Relaxed surfaces of WAlO4 (Pmn21)

Miller indices refer to the conventional cell with roughly a = 5.7 Å, b = 4.8 Å, c = 9.4 Å. A slab's termination, or an adsorbate's site, needn't be the most stable one. Unless it was free, the lattice is the bulk crystal's, which may come from another functional.

A (010) slab (12 Al, 48 O and 12 W atoms), relaxed in r2SCAN+U:
72
Lattice="5.7519 0 0 0 9.383 0 0 0 30.1416" pbc="T T F"
O 1.465 8.423 7.097
O 4.287 8.423 7.097
O 2.876 1.146 8.385
O 0 1.339 8.35
W 1.314 9.171 8.591
W 4.438 9.171 8.591
O 2.876 8.267 9.613
O 0 8.086 9.665
Al 2.876 1.817 10.043
Al 0 2.017 10.073
O 1.395 1.162 10.505
O 4.357 1.162 10.505
O 1.491 6.024 10.545
O 4.261 6.024 10.545
O 2.876 3.524 10.628
O 0 3.659 10.765
Al 0 7.01 11.139
Al 2.876 7.195 11.053
W 1.571 4.533 11.777
W 4.181 4.533 11.777
O 1.432 8.007 12.067
O 4.32 8.007 12.067
O 0 5.572 12.5
O 2.876 5.73 12.653
O 2.876 0.839 12.816
O 0 1.037 12.77
O 1.442 3.306 13.198
O 4.31 3.306 13.198
W 1.312 9.163 13.544
W 4.44 9.163 13.544
Al 2.876 2.259 14.086
Al 0 2.429 14.186
O 2.876 8.332 14.547
O 0 8.21 14.678
O 1.409 1.338 14.768
O 4.343 1.338 14.768
O 1.467 6.03 15.373
O 4.285 6.03 15.373
O 2.876 3.519 15.464
O 0 3.641 15.595
Al 2.876 7.121 15.956
Al 0 6.951 16.056
W 1.564 4.472 16.598
W 4.188 4.472 16.598
O 1.434 7.997 16.944
O 4.318 7.997 16.944
O 0 5.53 17.325
O 2.876 5.729 17.371
O 0 1.038 17.489
O 2.876 0.881 17.641
O 1.444 3.315 18.074
O 4.308 3.315 18.074
W 1.305 9.225 18.365
W 4.447 9.225 18.365
Al 2.876 2.319 19.002
Al 0 2.504 19.089
O 2.876 8.35 19.377
O 0 8.215 19.514
O 1.385 1.332 19.597
O 4.367 1.332 19.597
O 1.481 5.853 19.637
O 4.271 5.853 19.637
Al 0 6.508 20.099
Al 2.876 6.709 20.069
O 2.876 3.394 20.476
O 0 3.576 20.528
W 1.562 4.479 21.55
W 4.19 4.479 21.55
O 0 5.837 21.757
O 2.876 6.03 21.792
O 1.411 3.732 23.044
O 4.341 3.732 23.044

A (011) slab (12 Al, 48 O and 12 W atoms), relaxed in r2SCAN+U with the first 24 atoms held:
72
Lattice="5.7519 0 0 0 10.5534 0 0 0 26.93" pbc="T T F"
O 1.431 6.301 11.665
O 4.321 6.301 11.665
O 2.876 0.942 12.457
O 0 0.995 12.636
O 2.876 7.995 13.225
O 0 8.207 13.227
W 1.309 6.732 13.492
W 4.443 6.732 13.492
O 1.474 3.168 13.644
O 4.278 3.168 13.644
W 1.567 1.239 13.911
W 4.185 1.239 13.911
O 2.876 5.553 14.033
O 0 5.376 14.094
O 1.445 10.055 14.622
O 4.307 10.055 14.622
Al 0 3.619 14.724
Al 2.876 3.821 14.718
Al 2.876 8.776 14.956
O 0 1.757 15.094
Al 0 8.889 15.124
O 1.402 7.635 15.217
O 4.35 7.635 15.217
O 2.876 1.881 15.265
O 1.446 8.397 7.39
O 4.306 8.397 7.39
O 2.876 3.13 8.363
O 0 3.155 8.357
O 0 10.215 8.87
O 2.876 10.23 8.876
W 1.431 8.874 9.014
W 4.321 8.874 9.014
O 1.442 5.365 9.368
O 4.31 5.365 9.368
W 1.438 3.417 9.579
W 4.314 3.417 9.579
O 0 7.665 9.714
O 2.876 7.676 9.721
O 1.425 1.715 10.303
O 4.327 1.715 10.303
Al 0 5.948 10.414
Al 2.876 5.965 10.433
Al 2.876 0.356 10.709
O 0 3.97 10.841
O 2.876 3.968 10.841
Al 0 0.372 10.87
O 1.435 9.846 10.912
O 4.317 9.846 10.912
O 1.421 4.092 15.987
O 4.331 4.092 15.987
O 2.876 9.144 16.746
O 0 9.297 16.938
O 1.51 1.128 17.416
O 4.242 1.128 17.416
O 0 6.186 17.392
O 2.876 5.928 17.471
W 1.27 4.671 17.793
W 4.482 4.671 17.793
Al 0 1.503 18.123
W 1.646 9.756 18.161
W 4.106 9.756 18.161
Al 2.876 1.735 18.282
O 2.876 3.469 18.404
O 0 3.223 18.463
Al 2.876 6.768 19.089
Al 0 6.906 19.099
O 1.471 8.052 19.115
O 4.281 8.052 19.115
O 0 0.053 19.171
O 2.876 0.301 19.44
O 1.388 5.683 19.509
O 4.364 5.683 19.509

A (101) slab (12 Al, 48 O and 12 W atoms), relaxed in r2SCAN+U with the first 24 atoms held:
72
Lattice="4.8304 0 0 0 11.0057 0 0 0 28.5097" pbc="T T F"
O 0.157 1.767 12.274
O 4.375 4.416 12.345
O 4.674 7.27 12.274
O 0.455 9.919 12.345
Al 1.338 0.5 13.051
W 0.972 3.44 13.086
Al 3.492 6.003 13.051
W 3.859 8.943 13.086
O 2.128 4.917 13.716
O 2.702 10.419 13.716
O 2.092 2.033 13.839
O 2.738 7.536 13.839
O 0.455 0.408 14.785
O 0.061 3.109 14.824
O 4.375 5.911 14.785
O 4.769 8.612 14.824
W 0.972 4.808 15.319
W 3.859 10.311 15.319
Al 1.436 1.852 15.595
Al 3.395 7.355 15.595
O 2.837 0.807 16.236
O 2.092 3.499 16.23
O 1.993 6.31 16.236
O 2.738 9.002 16.23
O 4.247 4.315 7.177
O 0.584 9.818 7.177
O 4.41 1.555 7.495
O 0.42 7.057 7.495
W 0.781 0.369 8.149
W 4.049 5.871 8.149
Al 3.518 2.995 8.262
Al 1.313 8.498 8.262
O 2.049 1.898 8.629
O 2.782 7.4 8.629
O 2.754 4.525 9.024
O 2.076 10.027 9.024
O 4.733 0.207 9.824
O 0.097 5.71 9.824
O 4.416 2.937 9.899
O 0.414 8.44 9.899
W 1.033 1.792 10.406
W 3.798 7.295 10.406
Al 3.375 4.301 10.724
Al 1.455 9.803 10.724
O 2.072 0.471 11.295
O 2.759 5.974 11.295
O 2.012 3.283 11.357
O 2.819 8.785 11.357
O 0.437 1.97 17.192
O 0.147 4.729 17.195
O 4.394 7.473 17.192
O 4.684 10.232 17.195
W 3.941 0.892 18.008
Al 1.328 3.449 17.965
W 0.89 6.395 18.008
Al 3.502 8.952 17.965
O 2.737 2.38 18.666
O 2.094 7.883 18.666
O 2.034 4.979 18.773
O 2.796 10.482 18.773
O 0.312 0.822 19.497
O 4.518 6.325 19.497
O 0.47 3.382 19.884
O 4.36 8.885 19.884
W 3.833 2.149 20.239
W 0.998 7.652 20.239
Al 1.732 4.584 20.499
Al 3.098 10.087 20.499
O 3.252 0.707 21.23
O 2.929 3.534 21.187
O 1.579 6.21 21.23
O 1.901 9.037 21.187

A (111) slab (16 Al, 64 O and 16 W atoms), relaxed in r2SCAN+U with the first 35 atoms held:
96
Lattice="7.5111 0 0 3.1064 10.0858 0 0 0 28.0628" pbc="T T F"
Al 6.588 0.856 11.636
W 1.825 3.048 11.601
O 7.612 4.12 11.612
O 5.208 9.075 11.835
O 0.814 1.542 12.098
O 4.027 6.883 12.483
O 10.346 9.429 12.55
O 4.622 4.205 13.01
Al 3.126 5.349 13.032
W 5.883 7.545 12.986
O 5.686 1.603 13.084
Al 1.342 0.041 13.222
W 3.83 2.431 13.168
O 8.899 6.165 13.162
O 2.242 3.591 13.47
O 7.472 8.599 13.557
O 3.005 0.867 13.81
O 6.142 6.047 14.253
O 5.092 8.734 14.313
W 7.889 6.928 14.553
O 0.465 0.843 14.661
O 6.879 3.51 14.773
Al 5.265 4.479 14.757
O 3.602 5.484 14.891
W 6.229 1.692 15.043
O 4.505 2.764 15.054
Al 6.588 9.585 15.077
O 9.613 7.719 15.277
O 5.219 0.185 15.54
O 8.432 5.526 15.924
O 7.239 8.073 15.991
W 2.777 6.189 16.428
O 2.58 0.246 16.526
O 1.515 2.849 16.451
Al 7.53 3.992 16.473
O 2.276 1.091 7.075
O 5.08 8.43 7.062
O 3.451 5.513 7.534
O 6.388 3.511 7.793
W 6.205 9.667 7.765
Al 4.083 7.188 7.9
O 5.672 6.181 8.044
O 2.495 8.064 8.122
O 5.071 0.281 8.338
W 4.799 4.456 8.28
Al 2.248 2.055 8.535
O 3.827 2.861 8.613
O 7.116 8.261 8.965
O 2.862 0.645 9.426
W 9 8.873 9.382
O 1.229 2.937 9.618
O 7.671 5.551 9.592
Al 6.301 6.805 9.609
W 6.871 3.8 9.708
Al 4.527 1.31 9.831
O 4.542 7.489 9.771
O 3.12 9.942 10.04
O 5.131 4.725 10.118
O 6.123 2.177 10.355
O 9.248 7.389 10.756
O 8.281 10.034 10.878
W 3.437 8.31 11.079
O 3.611 2.238 11.232
O 2.474 4.862 11.32
Al 8.374 5.826 11.309
O 6.713 6.838 11.457
W 0.722 1.055 16.611
Al 8.845 8.781 16.668
O 5.8 4.713 16.812
O 6.662 2.207 16.937
O 3.183 4.603 17.244
O 4.294 6.883 17.242
O 3.006 9.561 17.265
O 9.43 7.329 17.755
O 3.971 2.005 18.043
Al 2.409 3.139 18.032
O 7.934 9.477 18.14
O 8.341 4.149 18.33
W 3.085 0.375 18.485
O 1.476 1.513 18.501
W 4.774 5.174 18.529
Al 3.356 8.128 18.67
O 5.069 8.958 18.944
O 6.495 6.242 19.226
O 3.407 3.878 19.458
O 4.176 6.785 19.73
Al 4.521 2.47 19.806
W 7.436 4.683 19.808
O 5.681 3.934 19.915
Al 5.734 7.661 19.966
O 9.822 8.828 19.955
W 8.206 9.716 20.015
O 5.86 1.302 20.168
O 3.468 1.019 20.336
O 7.047 8.454 20.815
O 8.187 4.724 21.33

A (111) slab (16 Al, 64 O and 16 W atoms), relaxed in r2SCAN+U with the first 35 atoms held:
96
Lattice="7.5111 0 0 3.1064 10.0858 0 0 0 28.0628" pbc="T T F"
Al 6.588 0.856 11.636
W 1.825 3.048 11.601
O 7.612 4.12 11.612
O 5.208 9.075 11.835
O 0.814 1.542 12.098
O 4.027 6.883 12.483
O 10.346 9.429 12.55
O 4.622 4.205 13.01
Al 3.126 5.349 13.032
W 5.883 7.545 12.986
O 5.686 1.603 13.084
Al 1.342 0.041 13.222
W 3.83 2.431 13.168
O 8.899 6.165 13.162
O 2.242 3.591 13.47
O 7.472 8.599 13.557
O 3.005 0.867 13.81
O 6.142 6.047 14.253
O 5.092 8.734 14.313
W 7.889 6.928 14.553
O 0.465 0.843 14.661
O 6.879 3.51 14.773
Al 5.265 4.479 14.757
O 3.602 5.484 14.891
W 6.229 1.692 15.043
O 4.505 2.764 15.054
Al 6.588 9.585 15.077
O 9.613 7.719 15.277
O 5.219 0.185 15.54
O 8.432 5.526 15.924
O 7.239 8.073 15.991
W 2.777 6.189 16.428
O 2.58 0.246 16.526
O 1.515 2.849 16.451
Al 7.53 3.992 16.473
O 2.284 1.092 7.074
O 5.085 8.437 7.073
O 3.453 5.514 7.534
O 6.389 3.507 7.794
W 6.213 9.671 7.77
Al 4.085 7.188 7.904
O 5.674 6.181 8.045
O 2.497 8.064 8.121
O 5.067 0.279 8.333
W 4.802 4.455 8.28
Al 2.249 2.058 8.534
O 3.83 2.858 8.615
O 7.118 8.261 8.966
O 2.859 0.643 9.424
W 9.003 8.87 9.384
O 1.228 2.936 9.616
O 7.673 5.551 9.592
Al 6.302 6.804 9.612
W 6.873 3.802 9.708
Al 4.528 1.313 9.831
O 4.543 7.489 9.77
O 3.123 9.94 10.041
O 5.131 4.722 10.12
O 6.125 2.176 10.353
O 9.251 7.388 10.757
O 8.281 10.034 10.873
W 3.439 8.31 11.083
O 3.611 2.235 11.231
O 2.474 4.861 11.319
Al 8.372 5.827 11.315
O 6.715 6.838 11.454
W 0.712 1.051 16.61
Al 8.854 8.774 16.656
O 5.837 4.723 16.816
O 6.664 2.209 16.95
O 3.204 4.598 17.279
O 4.318 6.866 17.326
O 3.015 9.549 17.279
O 9.443 7.318 17.76
O 4.012 1.987 18.024
Al 2.462 3.108 17.999
O 7.939 9.441 18.135
O 8.37 4.138 18.402
W 3.1 0.365 18.478
O 1.513 1.53 18.508
W 4.745 5.209 18.53
Al 3.387 8.109 18.663
O 5.076 8.972 18.984
O 6.601 6.325 19.236
O 3.563 3.866 19.44
Al 4.627 2.424 19.763
W 7.406 4.763 19.777
O 4.246 6.791 19.795
Al 5.752 7.71 20.028
O 9.826 8.768 19.955
W 8.228 9.686 20.003
O 5.942 1.249 20.115
O 5.865 3.85 20.08
O 3.54 1.029 20.325
O 7.07 8.468 20.882
O 8.3 4.947 21.207
